Relaxed point defects in Bi3InS6 (R3m)

Each is one defect in a periodic cell, named by the atoms that it adds and removes. Nearby atoms may have rearranged, and its site needn't be the most stable one. Unless it was free, the lattice is the bulk crystal's, which may come from another functional.

One interstitial H atom (Bi21HIn7S42, charge -1), loosely relaxed in r2SCAN+rVV10:
71
Lattice="-7.9204 -6.8593 0 1.9801 -10.2889 0 0 -2.2864 18.5538" pbc="T T T"
Bi -3.976 -13.716 0.195
Bi -5.953 -10.291 0.193
Bi -1.988 -10.286 0.199
Bi 1.961 -10.286 0.193
Bi -3.974 -6.855 0.193
Bi -0.013 -6.861 0.202
Bi -1.996 -3.43 0.19
S -5.95 -12.568 1.65
S -1.998 -12.571 1.638
S -3.97 -9.136 1.642
S -5.961 -5.702 1.638
S -2.006 -5.698 1.644
S -0.02 -2.283 1.64
S -0.021 -9.146 1.653
S -5.903 -14.862 4.342
S -3.93 -11.457 4.305
S 0.021 -11.465 4.334
S -5.903 -7.993 4.309
S -1.962 -7.992 4.333
S -3.943 -4.578 4.332
S 0.002 -4.58 4.309
Bi -5.923 -10.296 5.736
Bi -5.882 -17.122 5.808
Bi -3.938 -13.737 5.838
Bi -1.952 -10.348 5.801
Bi -3.932 -6.844 5.832
Bi -0.037 -6.848 5.816
Bi -1.986 -3.439 5.831
S -3.957 -15.995 7.646
S -5.919 -12.563 7.631
S -3.967 -9.156 7.625
S 0.007 -9.158 7.631
S 0.025 -2.32 7.635
S -1.948 -12.574 7.653
S -1.986 -5.739 7.663
Bi -5.949 -14.855 9.505
Bi 0.031 -11.452 9.505
Bi -3.951 -11.448 9.504
Bi -5.92 -8.004 9.494
Bi -1.987 -8.033 9.506
Bi 0.002 -4.582 9.504
Bi -1.984 -14.866 10.569
S -5.931 -10.284 10.944
S -5.916 -17.112 10.981
S -1.949 -10.351 10.983
S -0.05 -6.881 10.985
S -4.292 -13.54 11.143
S -3.961 -7.242 11.135
S -1.648 -3.259 11.145
H -1.976 -14.872 12.351
S -3.988 -15.999 14.023
S -5.976 -12.546 14.017
S -1.987 -12.542 14.022
S -3.97 -9.16 14.023
S -0.013 -9.132 13.988
S -1.971 -5.719 14.016
S 0.018 -2.252 14.02
In -5.97 -14.837 15.145
In -1.987 -14.847 15.133
In -3.983 -11.429 15.17
In 0.004 -11.406 15.154
In -5.931 -7.99 15.172
In -1.99 -8.005 15.154
In -0.015 -4.537 15.16
S -3.956 -13.703 16.838
S -0.001 -13.704 16.843
S -3.966 -6.851 16.846
S -5.953 -17.134 16.86
S -5.95 -10.283 16.875
S -1.97 -10.28 16.863
S 0 -6.866 16.86

One interstitial H atom (Bi21HIn7S42, atomic moments summing to 0.7 μB), relaxed in r2SCAN+rVV10:
71
Lattice="-7.9204 -6.8593 0 1.9801 -10.2889 0 0 -2.2864 18.5538" pbc="T T T"
Bi -3.972 -13.737 0.117
Bi -5.928 -10.304 0.135
Bi -1.993 -10.286 0.132
Bi 1.972 -10.294 0.118
Bi -3.973 -6.879 0.133
Bi 0.002 -6.872 0.112
Bi -1.988 -3.442 0.144
S -5.928 -12.601 1.574
S -2.017 -12.565 1.574
S -3.968 -9.147 1.61
S -0.008 -9.124 1.574
S -1.982 -5.757 1.576
S -5.974 -5.733 1.577
S 0.026 -2.272 1.574
H -1.998 -3.425 3.101
S 0.039 -11.068 4.311
S -4.281 -4.769 4.304
S 0.315 -4.756 4.306
S -2.003 -7.967 4.447
S -5.938 -14.871 4.486
S -3.9 -11.421 4.455
S -5.951 -8.047 4.456
Bi -1.977 -3.442 4.902
Bi -3.951 -13.723 5.944
Bi -5.925 -10.308 5.944
Bi -1.955 -10.279 5.942
Bi -3.973 -6.861 5.946
Bi -0.001 -6.869 5.944
Bi -5.927 -17.149 5.958
S -3.964 -15.99 7.793
S -5.956 -12.6 7.793
S -1.968 -12.561 7.77
S -3.947 -9.156 7.79
S 0.026 -9.148 7.798
S -2.001 -5.73 7.765
S 0.018 -2.292 7.779
Bi -1.964 -14.867 9.621
Bi -3.916 -11.462 9.64
Bi -0.021 -11.451 9.629
Bi -0.012 -4.57 9.616
Bi -5.938 -14.863 9.708
Bi -5.984 -8.037 9.658
Bi -1.99 -7.954 9.651
S -5.965 -17.168 11.134
S -3.939 -13.732 11.138
S -5.979 -10.313 11.108
S -1.993 -10.307 11.114
S -3.957 -6.832 11.114
S -0.005 -6.839 11.137
S -1.991 -3.438 11.113
S -3.976 -9.13 13.946
S -1.986 -5.703 13.946
S -3.961 -15.992 13.958
S -5.947 -12.567 13.955
S -1.986 -12.563 13.956
S -0.015 -9.123 13.958
S -0.013 -2.28 13.959
In -5.945 -14.85 15.096
In -1.978 -14.848 15.101
In -3.969 -11.415 15.088
In -0.012 -11.413 15.09
In -5.952 -7.989 15.094
In -1.998 -7.98 15.099
In -0.012 -4.568 15.097
S -5.934 -17.148 16.782
S -3.946 -13.719 16.793
S -0.014 -13.734 16.803
S -5.937 -10.293 16.795
S -1.977 -10.287 16.793
S -3.932 -6.864 16.805
S -0.001 -6.84 16.799

One interstitial H atom (Bi48HIn16S96, charge +1), loosely relaxed in r2SCAN+rVV10:
161
Lattice="-15.8408 0 0 -7.9204 -13.7185 0 -7.9204 4.5728 18.5538" pbc="T T T"
Bi -21.771 -10.276 0.134
Bi -17.812 -10.275 0.141
Bi -13.854 -10.279 0.142
Bi -9.889 -10.275 0.135
Bi -11.903 -6.863 0.124
Bi -7.894 -6.852 0.114
Bi -19.79 -6.845 0.133
Bi -15.839 -6.845 0.143
Bi -17.81 -3.413 0.133
Bi -13.852 -3.413 0.135
Bi -9.891 -3.396 0.115
Bi -5.927 -3.413 0.13
Bi -15.831 0.016 0.135
Bi -11.874 0.016 0.135
Bi -7.912 0.017 0.133
Bi -3.949 0.014 0.134
S -21.768 -12.559 1.593
S -17.808 -12.562 1.594
S -13.851 -12.564 1.595
S -9.888 -12.562 1.593
S -19.79 -9.127 1.594
S -15.83 -9.131 1.599
S -11.871 -9.133 1.596
S -7.905 -9.127 1.589
S -17.814 -5.699 1.598
S -13.852 -5.702 1.595
S -9.871 -5.69 1.574
S -5.928 -5.7 1.592
S -15.829 -2.269 1.592
S -11.865 -2.269 1.589
S -7.908 -2.271 1.59
S -3.945 -2.269 1.591
H -8.722 -5.045 3.301
S -23.735 -11.431 4.406
S -19.772 -11.428 4.394
S -15.816 -11.433 4.41
S -11.857 -11.407 4.382
S -21.767 -8.011 4.427
S -17.799 -8 4.41
S -13.838 -8.003 4.413
S -9.871 -8.011 4.424
S -15.797 -4.584 4.383
S -11.862 -4.563 4.424
S -7.965 -4.612 4.382
S -19.753 -4.547 4.43
S -17.779 -1.132 4.396
S -13.835 -1.14 4.405
S -9.889 -1.146 4.427
S -5.882 -1.134 4.432
Bi -17.738 -3.431 5.849
Bi -3.908 0.053 5.848
Bi -21.745 -10.304 5.872
Bi -17.795 -10.287 5.873
Bi -13.843 -10.287 5.88
Bi -9.88 -10.302 5.876
Bi -19.774 -6.86 5.891
Bi -15.819 -6.866 5.88
Bi -11.868 -6.865 5.895
Bi -7.906 -6.944 5.939
Bi -13.85 -3.425 5.876
Bi -9.954 -3.395 5.94
Bi -15.809 0.005 5.874
Bi -11.863 0.018 5.871
Bi -7.897 0.004 5.891
Bi -5.756 -3.337 5.976
S -19.822 -2.313 7.676
S -11.862 -2.289 7.75
S -23.742 -9.149 7.75
S -19.779 -9.144 7.752
S -15.819 -9.147 7.755
S -11.858 -9.148 7.756
S -21.759 -5.712 7.757
S -17.801 -5.713 7.752
S -13.84 -5.717 7.756
S -9.885 -5.722 7.764
S -15.82 -2.284 7.762
S -7.894 -2.29 7.757
S -17.796 1.138 7.762
S -13.841 1.14 7.765
S -9.876 1.141 7.752
S -5.915 1.137 7.752
Bi -17.794 -8.008 9.64
Bi -13.841 -8.008 9.648
Bi -15.822 -4.581 9.643
Bi -19.784 2.284 9.642
Bi -11.859 2.284 9.64
Bi -7.898 2.288 9.64
Bi -25.729 -8.004 9.667
Bi -21.758 -8.004 9.657
Bi -23.745 -4.579 9.653
Bi -19.782 -4.599 9.67
Bi -11.863 -4.585 9.665
Bi -13.837 -1.151 9.653
Bi -21.78 -1.139 9.671
Bi -17.784 -1.139 9.681
Bi -9.876 -1.147 9.658
Bi -15.821 2.287 9.651
S -25.722 -10.3 11.112
S -21.766 -10.297 11.108
S -17.801 -10.293 11.102
S -13.844 -10.295 11.107
S -23.741 -6.865 11.115
S -19.782 -6.863 11.119
S -15.823 -6.865 11.107
S -11.866 -6.866 11.123
S -21.764 -3.437 11.112
S -17.802 -3.433 11.113
S -13.847 -3.432 11.113
S -9.883 -3.433 11.114
S -19.781 -0.006 11.111
S -15.842 -0.017 11.118
S -11.867 -0.005 11.108
S -7.901 -0.005 11.118
S -25.743 -5.704 13.943
S -13.861 1.156 13.95
S -27.72 -9.131 13.954
S -23.76 -9.128 13.957
S -19.801 -9.129 13.955
S -15.839 -9.131 13.958
S -21.781 -5.694 13.966
S -17.819 -5.702 13.953
S -13.859 -5.703 13.953
S -23.754 -2.279 13.968
S -19.799 -2.272 13.957
S -15.84 -2.273 13.956
S -11.876 -2.275 13.958
S -21.78 1.157 13.954
S -17.82 1.158 13.955
S -9.898 1.155 13.956
In -25.741 -7.983 15.097
In -21.777 -7.986 15.106
In -17.818 -7.987 15.104
In -13.858 -7.987 15.103
In -23.771 -4.567 15.1
In -19.792 -4.557 15.105
In -15.837 -4.56 15.1
In -11.876 -4.562 15.098
In -21.774 -1.123 15.105
In -17.818 -1.128 15.106
In -13.856 -1.128 15.1
In -9.895 -1.129 15.107
In -19.799 2.303 15.099
In -15.837 2.303 15.1
In -11.878 2.301 15.1
In -7.917 2.302 15.104
S -27.704 -6.842 16.795
S -23.749 -6.841 16.799
S -19.788 -6.841 16.8
S -15.831 -6.842 16.799
S -25.726 -3.418 16.799
S -21.744 -3.401 16.821
S -17.808 -3.414 16.8
S -13.848 -3.415 16.797
S -23.746 0.015 16.8
S -19.787 0.014 16.801
S -15.826 0.017 16.795
S -11.87 0.017 16.796
S -21.767 3.441 16.798
S -17.809 3.444 16.797
S -13.848 3.442 16.796
S -9.889 3.444 16.8

One S vacancy (Bi21In7S41, charge +2), loosely relaxed in r2SCAN+rVV10:
69
Lattice="-7.9204 -6.8593 0 1.9801 -10.2889 0 0 -2.2864 18.5538" pbc="T T T"
Bi -3.97 -13.726 0.126
Bi -5.95 -10.301 0.142
Bi -1.985 -10.29 0.139
Bi 1.968 -10.292 0.127
Bi -3.975 -6.862 0.141
Bi -0.006 -6.863 0.126
Bi -1.989 -3.435 0.12
S -5.95 -12.602 1.613
S -1.986 -12.57 1.588
S -3.973 -9.143 1.607
S 0.008 -9.122 1.61
S -5.979 -5.702 1.61
S -1.992 -5.71 1.59
S -0.016 -2.286 1.59
S -3.892 -11.465 4.405
S 0.053 -11.392 4.368
S -5.969 -8.037 4.399
S -1.98 -7.955 4.411
S -3.989 -4.554 4.369
S 0.025 -4.622 4.373
Bi -1.967 -3.422 5.708
Bi -5.902 -10.335 5.838
Bi -1.946 -10.238 5.844
Bi -4.011 -6.866 5.843
Bi -5.928 -17.228 5.913
Bi -3.883 -13.68 5.913
Bi -0.052 -6.83 5.928
S -2.115 -12.707 7.568
S -1.806 -5.779 7.57
S -0.007 -2.109 7.569
S -3.928 -16.031 7.797
S -5.931 -12.556 7.78
S -0.017 -9.16 7.781
S -3.954 -9.148 7.756
Bi -5.939 -14.869 9.626
Bi -1.998 -14.882 9.735
Bi -3.984 -11.429 9.659
Bi -0.005 -11.412 9.723
Bi -5.913 -7.991 9.655
Bi -1.972 -8.039 9.664
Bi 0.031 -4.585 9.742
S -5.993 -17.161 11.114
S -3.95 -13.754 11.119
S -5.917 -10.312 11.142
S -1.978 -10.272 11.14
S -3.983 -6.878 11.136
S 0.009 -6.831 11.125
S -1.976 -3.432 11.156
S -3.967 -15.991 13.937
S -5.937 -12.567 13.937
S -1.982 -12.561 13.935
S -3.967 -9.136 13.94
S -0.007 -9.133 13.941
S -1.985 -5.71 13.941
S 0.005 -2.28 13.942
In -5.946 -14.849 15.1
In -1.983 -14.846 15.098
In -3.962 -11.418 15.102
In -0.001 -11.423 15.095
In -5.942 -7.986 15.102
In -1.988 -7.994 15.104
In -0.002 -4.566 15.1
S -5.935 -17.142 16.788
S -3.945 -13.71 16.796
S -0.004 -13.707 16.787
S -5.937 -10.298 16.798
S -1.988 -10.279 16.795
S -3.96 -6.859 16.791
S 0.009 -6.849 16.787

One S vacancy (Bi21In7S41), relaxed in r2SCAN+rVV10:
69
Lattice="-7.9204 -6.8593 0 1.9801 -10.2889 0 0 -2.2864 18.5538" pbc="T T T"
Bi -3.968 -13.723 0.147
Bi -5.948 -10.299 0.167
Bi -1.987 -10.292 0.165
Bi 1.97 -10.293 0.152
Bi -3.972 -6.861 0.165
Bi -0.007 -6.864 0.152
Bi -1.991 -3.435 0.151
S -5.954 -12.603 1.624
S -1.991 -12.571 1.61
S -3.973 -9.143 1.621
S 0.01 -9.13 1.623
S -5.978 -5.694 1.623
S -1.995 -5.709 1.613
S -0.016 -2.285 1.609
S -3.975 -11.47 4.384
S 0.045 -11.415 4.397
S -5.933 -7.966 4.386
S -1.914 -8.01 4.392
S -3.986 -4.561 4.397
S 0.041 -4.614 4.384
Bi -4.069 -13.784 5.844
Bi -5.94 -10.264 5.807
Bi -1.984 -10.31 5.829
Bi 0.157 -6.954 5.835
Bi -3.92 -6.861 5.826
Bi -1.961 -3.443 5.83
Bi -5.93 -17.01 5.851
S -3.958 -15.994 7.724
S -5.938 -12.595 7.705
S -1.997 -12.607 7.684
S 0.012 -9.161 7.701
S -3.947 -9.146 7.722
S -1.955 -5.741 7.721
S -0.017 -2.251 7.698
Bi -5.933 -14.861 9.644
Bi -3.964 -11.433 9.608
Bi -0.031 -11.445 9.611
Bi -5.948 -8.011 9.607
Bi -1.985 -7.996 9.612
Bi -3.944 -4.597 9.577
Bi 0.004 -4.567 9.571
S -5.953 -17.161 11.075
S -3.958 -13.714 11.077
S -5.961 -10.286 11.067
S -2.015 -10.306 11.082
S -3.964 -6.868 11.07
S -0.013 -6.851 11.083
S -1.976 -3.45 11.053
S -3.961 -15.986 13.96
S -5.939 -12.561 13.958
S -1.979 -12.561 13.957
S -3.969 -9.134 13.956
S -0.008 -9.135 13.959
S -1.981 -5.704 13.964
S 0.002 -2.274 13.96
In -5.946 -14.845 15.102
In -1.981 -14.842 15.11
In -3.961 -11.416 15.109
In -0.001 -11.421 15.108
In -5.942 -7.983 15.107
In -1.989 -7.991 15.107
In 0.001 -4.559 15.111
S -5.938 -17.139 16.808
S -3.947 -13.706 16.816
S -0.006 -13.707 16.811
S -5.939 -10.297 16.817
S -1.992 -10.278 16.814
S -3.961 -6.861 16.813
S 0.007 -6.85 16.807

One S vacancy (Bi21In7S41, charge +1, atomic moments summing to 0.6 μB), relaxed in r2SCAN+rVV10:
69
Lattice="-7.9204 -6.8593 0 1.9801 -10.2889 0 0 -2.2864 18.5538" pbc="T T T"
Bi -3.97 -13.723 0.133
Bi -5.95 -10.3 0.148
Bi -1.988 -10.29 0.146
Bi 1.968 -10.291 0.134
Bi -3.974 -6.861 0.147
Bi -0.008 -6.863 0.132
Bi -1.991 -3.435 0.13
S -5.954 -12.599 1.612
S -1.99 -12.57 1.594
S -3.975 -9.143 1.609
S 0.006 -9.126 1.61
S -5.978 -5.699 1.611
S -1.994 -5.709 1.596
S -0.017 -2.286 1.594
S -3.936 -11.465 4.407
S 0.047 -11.408 4.398
S -5.95 -7.998 4.405
S -1.939 -7.984 4.412
S -3.982 -4.559 4.397
S 0.039 -4.621 4.394
Bi -5.925 -10.293 5.84
Bi -1.966 -10.275 5.847
Bi -3.958 -6.864 5.85
Bi -1.956 -3.439 5.79
Bi -5.929 -17.129 5.892
Bi -3.953 -13.722 5.892
Bi 0.051 -6.893 5.894
S -2.08 -12.673 7.62
S -1.858 -5.777 7.647
S -0.013 -2.157 7.637
S -3.939 -16.018 7.772
S -5.932 -12.572 7.76
S -0.007 -9.162 7.759
S -3.95 -9.147 7.755
Bi -5.931 -14.866 9.633
Bi -3.973 -11.432 9.648
Bi -5.931 -8.001 9.639
Bi -1.976 -8.014 9.645
Bi -1.973 -14.891 9.659
Bi -0.021 -11.43 9.683
Bi 0.023 -4.572 9.66
S -5.988 -17.17 11.097
S -3.937 -13.744 11.098
S -5.937 -10.303 11.116
S -1.995 -10.285 11.122
S -3.975 -6.872 11.112
S 0.004 -6.826 11.103
S -1.975 -3.446 11.116
S -3.966 -15.989 13.945
S -5.938 -12.564 13.946
S -1.981 -12.561 13.944
S -3.968 -9.135 13.948
S -0.008 -9.132 13.948
S -1.984 -5.707 13.949
S 0.002 -2.276 13.95
In -5.946 -14.847 15.099
In -1.983 -14.844 15.099
In -3.962 -11.417 15.103
In -0.002 -11.421 15.098
In -5.943 -7.984 15.102
In -1.99 -7.99 15.104
In -0.002 -4.563 15.101
S -5.938 -17.14 16.794
S -3.947 -13.709 16.802
S -0.006 -13.706 16.795
S -5.938 -10.296 16.802
S -1.992 -10.277 16.8
S -3.963 -6.86 16.799
S 0.007 -6.849 16.793

One S vacancy (Bi21In7S41, charge -2), loosely relaxed in r2SCAN+rVV10:
69
Lattice="-7.9204 -6.8593 0 1.9801 -10.2889 0 0 -2.2864 18.5538" pbc="T T T"
Bi -3.871 -6.909 0.093
Bi 0.005 -0.122 0.147
Bi -1.973 -10.431 0.186
Bi 0.324 -6.995 0.188
Bi -5.91 -10.443 0.307
Bi -2.02 -3.502 0.284
S -5.949 -5.592 1.29
S -2.003 -12.644 1.521
S 0.079 -9.25 1.641
S -3.892 -9.145 1.64
S -2.105 -5.803 1.615
S 0.147 -2.271 1.701
S -6.079 -12.558 1.853
S -5.912 -14.862 4.399
S -3.943 -11.409 4.387
S 0.031 -11.43 4.407
S -5.903 -7.955 4.393
S -1.946 -7.997 4.401
S -3.946 -4.559 4.392
S -0.007 -4.555 4.382
Bi -5.934 -10.269 5.836
Bi -5.931 -17.131 5.872
Bi -3.942 -13.703 5.855
Bi -1.967 -10.275 5.865
Bi -3.944 -6.836 5.868
Bi 0.013 -6.84 5.855
Bi -1.966 -3.418 5.87
S -3.934 -15.974 7.739
S -5.927 -12.54 7.744
S -3.96 -9.141 7.736
S -0.003 -9.13 7.741
S -1.985 -12.552 7.775
S -1.964 -5.702 7.768
S -0.001 -2.279 7.762
Bi -5.945 -14.853 9.624
Bi -1.974 -14.844 9.647
Bi -3.957 -11.415 9.647
Bi 0 -11.417 9.646
Bi -5.939 -7.981 9.644
Bi -1.984 -7.988 9.647
Bi 0.005 -4.552 9.639
S -5.941 -17.124 11.104
S -3.989 -13.719 11.096
S -1.989 -10.264 11.116
S -5.951 -10.241 11.103
S -0.007 -6.859 11.095
S -3.97 -6.843 11.118
S -1.977 -3.406 11.11
S -2.072 -12.603 13.782
S -5.966 -12.39 13.779
S -1.943 -5.665 13.931
S 0.035 -9.127 13.969
S -4.027 -15.985 14.102
S -4.052 -9.062 14.097
S -0.055 -2.17 14.082
In -5.96 -14.572 14.957
In -0.212 -11.477 15
In -1.969 -14.832 15.141
In -3.958 -11.407 15.148
In -1.936 -7.963 15.17
In -0.001 -4.522 15.166
In -6.027 -8.016 15.423
S -3.896 -13.598 16.699
S -1.878 -10.336 16.723
S -0.034 -13.748 16.761
S -5.997 -10.531 16.836
S 0.213 -6.943 16.775
S -3.574 -6.843 16.836
Bi -4.566 -16.574 17.829

One S vacancy (Bi21In7S41, charge -1, atomic moments summing to 0.6 μB), loosely relaxed in r2SCAN+rVV10:
69
Lattice="-7.9204 -6.8593 0 1.9801 -10.2889 0 0 -2.2864 18.5538" pbc="T T T"
Bi -5.889 -16.97 0.021
Bi 0.253 -7 0.051
Bi -1.992 -10.361 0.164
Bi -5.966 -10.241 0.196
Bi -3.86 -6.847 0.159
Bi -1.987 -3.438 0.231
S -2.003 -12.604 1.536
S -5.943 -5.675 1.532
S -5.903 -12.679 1.606
S 0.045 -9.168 1.58
S -3.914 -9.111 1.626
S -1.981 -5.739 1.581
S 0.035 -2.177 1.563
S -5.913 -14.886 4.392
S -3.935 -11.448 4.377
S 0.024 -11.447 4.38
S -5.904 -8.004 4.384
S -1.942 -8.016 4.387
S -3.93 -4.595 4.376
S 0.036 -4.581 4.367
Bi -5.918 -10.302 5.848
Bi -1.959 -10.305 5.85
Bi -1.959 -3.444 5.844
Bi -5.921 -17.162 5.856
Bi -3.937 -13.734 5.85
Bi -3.938 -6.87 5.855
Bi 0.021 -6.868 5.853
S -3.941 -16.017 7.736
S -5.913 -12.581 7.74
S -1.965 -12.588 7.74
S -3.946 -9.167 7.748
S 0.008 -9.158 7.737
S -1.956 -5.729 7.745
S 0.013 -2.311 7.745
Bi -5.932 -14.885 9.632
Bi -1.966 -14.878 9.641
Bi -3.947 -11.45 9.646
Bi 0.013 -11.448 9.638
Bi -5.926 -8.014 9.634
Bi -1.971 -8.021 9.643
Bi 0.014 -4.59 9.642
S -5.938 -17.161 11.103
S -3.966 -13.753 11.1
S -5.939 -10.285 11.097
S -1.97 -10.297 11.113
S -3.964 -6.866 11.109
S 0.004 -6.889 11.107
S -1.97 -3.44 11.107
S -2.099 -12.61 13.85
S -5.96 -12.427 13.835
S -3.986 -9.104 13.993
S -1.984 -5.699 13.953
S -4.043 -15.968 14.084
S 0.061 -9.159 14.103
S -0.048 -2.222 14.054
In -5.945 -14.601 15.049
In -0.186 -11.535 15.027
In -1.99 -14.851 15.137
In -3.981 -11.391 15.135
In -0.019 -4.543 15.146
In -1.984 -7.976 15.158
In -5.923 -7.993 15.314
S -3.95 -13.663 16.778
S -0.044 -13.69 16.754
S -1.969 -10.322 16.759
S -3.786 -6.819 16.838
S 0.109 -6.819 16.77
S -5.931 -10.448 16.86
Bi -4.23 -16.176 18.472

One S vacancy (Bi21In7S41, charge +2), relaxed in HSE06:
69
Lattice="-7.9204 -6.8593 0 1.9801 -10.2889 0 0 -2.2864 18.5538" pbc="T T T"
Bi -3.973 -13.727 0.114
Bi -5.951 -10.295 0.125
Bi -1.991 -10.297 0.121
Bi 1.969 -10.291 0.115
Bi -3.97 -6.867 0.124
Bi -0.008 -6.867 0.114
Bi -1.991 -3.437 0.103
S -1.989 -12.573 1.546
S -1.994 -5.707 1.546
S -0.019 -2.285 1.545
S -5.955 -12.593 1.56
S -3.974 -9.144 1.56
S 0.001 -9.127 1.559
S -5.972 -5.705 1.559
S -3.895 -11.448 4.441
S 0.042 -11.403 4.406
S -5.949 -8.042 4.438
S -3.974 -4.563 4.404
S 0.029 -4.608 4.41
S -1.988 -7.966 4.451
Bi -1.966 -3.428 5.73
Bi -5.925 -17.266 5.923
Bi -3.851 -13.66 5.922
Bi -5.903 -10.33 5.858
Bi -1.952 -10.241 5.865
Bi -4.002 -6.866 5.864
Bi -0.087 -6.806 5.943
S -2.118 -12.705 7.569
S -1.808 -5.785 7.573
S -0.002 -2.105 7.569
S -3.936 -16.032 7.793
S -5.924 -12.562 7.774
S -0.014 -9.151 7.775
S -3.954 -9.147 7.765
Bi -5.939 -14.87 9.591
Bi -3.994 -11.432 9.631
Bi -5.909 -7.981 9.628
Bi -1.964 -8.044 9.637
Bi -2.007 -14.888 9.714
Bi -0.003 -11.403 9.704
Bi 0.038 -4.596 9.722
S -6.005 -17.163 11.062
S -3.94 -13.76 11.065
S -5.917 -10.32 11.089
S -1.977 -10.269 11.087
S -3.987 -6.878 11.086
S 0.013 -6.823 11.077
S -1.976 -3.434 11.097
S -3.965 -15.99 13.988
S -5.934 -12.565 13.987
S -1.984 -12.557 13.984
S -3.967 -9.135 13.987
S -0.008 -9.135 13.991
S -1.986 -5.706 13.992
S 0.004 -2.28 13.992
In -5.947 -14.847 15.12
In -1.985 -14.841 15.12
In -3.962 -11.415 15.127
In -0.002 -11.423 15.117
In -5.943 -7.985 15.122
In -1.99 -7.991 15.124
In 0 -4.566 15.122
S -5.935 -17.141 16.801
S -3.943 -13.707 16.811
S -0.003 -13.706 16.8
S -5.937 -10.298 16.814
S -1.989 -10.276 16.809
S -3.961 -6.862 16.803
S 0.013 -6.848 16.8

One S vacancy (Bi21In7S41), relaxed in HSE06:
69
Lattice="-7.9204 -6.8593 0 1.9801 -10.2889 0 0 -2.2864 18.5538" pbc="T T T"
Bi -3.974 -13.727 0.132
Bi -5.951 -10.293 0.146
Bi -1.995 -10.298 0.143
Bi 1.968 -10.293 0.134
Bi -3.968 -6.867 0.141
Bi -0.007 -6.867 0.133
Bi -1.991 -3.437 0.131
S -5.959 -12.592 1.57
S -1.994 -12.574 1.56
S -3.976 -9.143 1.572
S 0 -9.131 1.569
S -5.971 -5.703 1.568
S -1.995 -5.71 1.56
S -0.018 -2.282 1.56
S -3.97 -11.474 4.443
S -5.935 -7.966 4.442
S 0.044 -4.618 4.44
S 0.049 -11.417 4.452
S -1.906 -8.003 4.45
S -3.986 -4.558 4.459
Bi -5.939 -10.265 5.826
Bi -1.978 -10.306 5.847
Bi -3.924 -6.862 5.845
Bi -5.935 -17.024 5.891
Bi -4.056 -13.776 5.885
Bi 0.157 -6.953 5.868
Bi -1.958 -3.441 5.852
S -3.966 -15.989 7.718
S -5.936 -12.604 7.699
S -1.993 -12.605 7.684
S 0.018 -9.157 7.695
S -3.944 -9.145 7.722
S -1.964 -5.737 7.729
S -0.017 -2.257 7.698
Bi -3.941 -4.6 9.546
Bi 0.007 -4.564 9.537
Bi -5.931 -14.861 9.619
Bi -3.967 -11.434 9.58
Bi -0.028 -11.446 9.581
Bi -5.948 -8.013 9.574
Bi -1.988 -7.996 9.583
S -5.954 -17.162 11.011
S -3.965 -13.712 11.017
S -5.963 -10.277 11.006
S -2.021 -10.312 11.016
S -3.962 -6.875 11.007
S -0.012 -6.848 11.016
S -1.972 -3.452 10.983
S -3.961 -15.984 14.011
S -5.936 -12.56 14.007
S -1.981 -12.557 14.004
S -3.967 -9.131 14.006
S -0.008 -9.135 14.01
S -1.983 -5.7 14.015
S 0.001 -2.276 14.012
In -5.948 -14.844 15.124
In -1.982 -14.837 15.132
In -3.961 -11.414 15.133
In -0.003 -11.421 15.128
In -5.943 -7.982 15.127
In -1.989 -7.988 15.13
In 0.002 -4.561 15.133
S -5.938 -17.14 16.818
S -3.946 -13.703 16.829
S -0.004 -13.707 16.822
S -5.939 -10.297 16.83
S -1.993 -10.278 16.826
S -3.961 -6.862 16.824
S 0.01 -6.851 16.821

One S vacancy (Bi21In7S41, charge +1, atomic moments summing to 0.6 μB), relaxed in HSE06:
69
Lattice="-7.9204 -6.8593 0 1.9801 -10.2889 0 0 -2.2864 18.5538" pbc="T T T"
Bi -3.974 -13.726 0.122
Bi -5.952 -10.294 0.134
Bi -1.993 -10.297 0.13
Bi 1.967 -10.292 0.123
Bi -3.97 -6.866 0.131
Bi -0.009 -6.867 0.123
Bi -1.992 -3.437 0.115
S -5.957 -12.591 1.564
S -1.992 -12.572 1.552
S -3.976 -9.143 1.565
S -0.002 -9.13 1.563
S -5.972 -5.703 1.563
S -1.995 -5.708 1.553
S -0.02 -2.284 1.552
S 0.047 -11.415 4.445
S -3.974 -4.559 4.447
S 0.041 -4.62 4.443
S -3.927 -11.458 4.456
S -5.949 -8.005 4.458
S -1.941 -7.98 4.465
Bi -1.953 -3.443 5.813
Bi -5.934 -17.16 5.922
Bi -3.923 -13.702 5.924
Bi -5.922 -10.296 5.86
Bi -1.96 -10.269 5.865
Bi -3.961 -6.863 5.872
Bi 0.032 -6.883 5.922
S -2.088 -12.672 7.612
S -1.863 -5.782 7.649
S -0.009 -2.151 7.632
S -3.947 -16.017 7.767
S -5.93 -12.58 7.754
S -0.004 -9.156 7.753
S -3.948 -9.145 7.757
Bi -5.93 -14.864 9.597
Bi -3.979 -11.431 9.618
Bi -5.927 -8 9.607
Bi -1.974 -8.016 9.615
Bi -3.953 -4.61 9.627
Bi 0.025 -4.576 9.625
Bi -0.022 -11.424 9.656
S -5.997 -17.171 11.031
S -3.934 -13.749 11.031
S -3.975 -6.875 11.05
S 0.009 -6.817 11.038
S -1.973 -3.447 11.043
S -5.939 -10.304 11.054
S -1.999 -10.287 11.061
S -3.965 -15.987 13.995
S -5.936 -12.563 13.993
S -1.983 -12.557 13.991
S -3.968 -9.133 13.993
S -0.009 -9.134 13.997
S -1.985 -5.703 13.999
S 0.002 -2.277 13.998
In -5.948 -14.845 15.12
In -1.985 -14.839 15.122
In -3.963 -11.414 15.128
In -0.003 -11.422 15.119
In -5.944 -7.983 15.122
In -1.991 -7.989 15.124
In 0 -4.563 15.123
S -5.938 -17.14 16.808
S -3.946 -13.706 16.817
S -0.004 -13.705 16.809
S -5.939 -10.296 16.819
S -1.991 -10.276 16.816
S -3.962 -6.861 16.811
S 0.01 -6.849 16.809
